Relaxed structures: MgS/Zn0.625Cd0.375Se on Zn0.875Mg0.125Se(110)

Each layer is strained to the substrate's lattice, and an alloy is one quasirandom cell.

Bulk MgS, strained in its (110) plane (MgS), relaxed in r2SCAN+rVV10:
{"group": "Imm2", "cell": {"a": 3.966, "b": 4.018, "c": 5.683}, "sites": [["Mg", "2a", 0, 0, 0.2513], ["S", "2b", 0, 0.5, 0.4987]]}

Bulk Zn0.625Cd0.375Se, strained in its (110) plane (Zn0.625Cd0.375Se), relaxed in r2SCAN+rVV10:
{"group": "Pm", "cell": {"a": 8.413, "b": 8.037, "c": 11.366, "beta": 90.0}, "sites": [["Cd", "1a", 0.3825, 0, 0.5008], ["Cd", "1b", 0.3772, 0.5, 0.9906], ["Cd", "1b", 0.3829, 0.5, 0.503], ["Cd", "1b", 0.869, 0.5, 0.5035], ["Cd", "2c", 0.1205, 0.2435, 0.2391], ["Se", "1a", 0.111, 0, 0.3894], ["Se", "1a", 0.1253, 0, 0.8831], ["Se", "1a", 0.6249, 0, 0.877], ["Se", "1a", 0.6417, 0, 0.3709], ["Se", "1b", 0.1093, 0.5, 0.8717], ["Se", "1b", 0.126, 0.5, 0.377], ["Se", "1b", 0.6262, 0.5, 0.3592], ["Se", "1b", 0.6386, 0.5, 0.8663], ["Se", "2c", 0.3745, 0.2494, 0.6482], ["Se", "2c", 0.3893, 0.2364, 0.1245], ["Se", "2c", 0.8616, 0.2498, 0.1128], ["Se", "2c", 0.8729, 0.2363, 0.6372], ["Zn", "1a", 0.3799, 0, 0.9932], ["Zn", "1a", 0.8698, 0, 0.5049], ["Zn", "1a", 0.8709, 0, 0.992], ["Zn", "1b", 0.87, 0.5, 0.9925], ["Zn", "2c", 0.1196, 0.2449, 0.7548], ["Zn", "2c", 0.628, 0.2453, 0.7529], ["Zn", "2c", 0.631, 0.2453, 0.243]]}

A superlattice of the two layers (12 Cd, 32 Mg, 32 S, 32 Se and 20 Zn atoms), relaxed in r2SCAN:
128
Lattice="8.037 0 0 0 11.366 0 0 0 32.69" pbc="T T T"
S 2 4.132 0.96
S 6.038 4.132 0.96
Mg 4.019 5.517 1.049
Mg 0 0.011 1.055
Mg 0 5.526 1.063
S 2.005 10.012 1.138
S 6.032 10.012 1.138
Mg 4.019 11.365 1.113
Mg 2.008 2.78 3.003
Mg 6.029 2.78 3.003
S 0 7.027 3.001
S 4.019 7.021 2.992
Mg 2.01 8.437 3.006
Mg 6.027 8.437 3.006
S 0 1.403 3.05
S 4.019 1.408 3.09
S 2.008 4.223 4.984
S 6.029 4.223 4.984
Mg 0 5.625 5.004
Mg 4.019 5.622 4.993
S 2.009 9.877 4.994
S 6.028 9.877 4.994
Mg 0 11.287 4.995
Mg 4.019 11.285 5.021
S 0 1.367 6.972
S 4.019 1.371 6.988
Mg 2.008 2.775 6.961
Mg 6.029 2.775 6.961
S 0 7.052 6.989
S 4.019 7.056 6.969
Mg 2.008 8.458 6.979
Mg 6.029 8.458 6.979
S 2.009 4.208 8.946
S 6.028 4.208 8.946
Mg 4.018 5.611 8.937
Mg 0 5.614 8.966
S 2.008 9.899 8.952
S 6.029 9.899 8.952
Mg 0 11.308 8.96
Mg 4.019 11.304 8.967
S 0 1.384 10.938
S 4.018 1.378 10.943
Mg 2.01 2.782 10.933
Mg 6.027 2.782 10.933
S 4.018 7.049 10.907
Mg 2.008 8.454 10.923
Mg 6.029 8.454 10.923
S 0 7.043 10.954
S 2.009 4.207 12.923
S 6.027 4.207 12.923
Mg 0 5.608 12.944
Mg 4.018 5.611 12.887
S 2 9.914 12.88
S 6.037 9.914 12.88
Mg 0 11.312 12.918
Mg 4.018 11.3 12.92
S 4.018 7.155 14.764
S 0 1.356 14.921
S 4.018 1.384 14.892
Mg 1.997 2.761 14.898
Mg 6.04 2.761 14.898
S 0 7.064 14.915
Mg 1.99 8.487 14.856
Mg 6.047 8.487 14.856
Zn 4.018 0.081 16.837
Zn 0 0.077 16.889
Zn 0 5.788 16.878
Cd 4.018 5.794 16.901
Se 2.01 10.039 16.899
Se 6.026 10.039 16.899
Se 1.9 4.268 16.971
Se 6.137 4.268 16.971
Se 4.018 1.548 18.785
Se 0 1.427 18.946
Se 0 7.239 18.855
Zn 1.974 8.692 18.934
Zn 6.063 8.692 18.934
Zn 1.972 2.857 18.968
Zn 6.065 2.857 18.968
Se 4.018 7.363 18.994
Zn 0 0.148 21.041
Cd 4.018 0.193 21.031
Cd 0 5.715 21
Cd 4.018 5.692 21.015
Se 1.903 10.029 20.968
Se 6.134 10.029 20.968
Se 2.005 4.036 21.099
Se 6.032 4.036 21.099
Se 0 1.384 23.196
Se 4.019 7.129 23.181
Cd 1.961 8.702 23.223
Cd 6.076 8.702 23.223
Se 4.019 1.505 23.314
Zn 1.971 2.837 23.25
Zn 6.066 2.837 23.25
Se 0 6.993 23.285
Zn 0 0.135 25.333
Zn 4.019 0.132 25.332
Se 1.899 4.182 25.32
Se 6.138 4.182 25.32
Zn 0 5.687 25.323
Cd 4.019 5.707 25.357
Se 2.009 10.129 25.416
Se 6.029 10.129 25.416
Se 0 7.217 27.244
Se 4.019 1.572 27.278
Se 0 1.447 27.403
Zn 1.972 2.863 27.383
Zn 6.065 2.863 27.383
Se 4.019 7.337 27.417
Zn 1.974 8.665 27.374
Zn 6.063 8.665 27.375
Cd 0 5.74 29.414
Se 1.904 9.993 29.424
Se 6.134 9.993 29.424
Zn 0 0.131 29.467
Cd 4.019 0.164 29.474
Se 2.008 4.07 29.509
Se 6.029 4.07 29.509
Cd 4.019 5.731 29.485
Se 0 1.412 31.579
Se 4.019 1.498 31.731
Zn 1.985 2.863 31.659
Zn 6.053 2.863 31.659
Se 0 6.999 31.703
Se 4.019 7.047 31.735
Cd 1.989 8.673 31.684
Cd 6.048 8.673 31.684
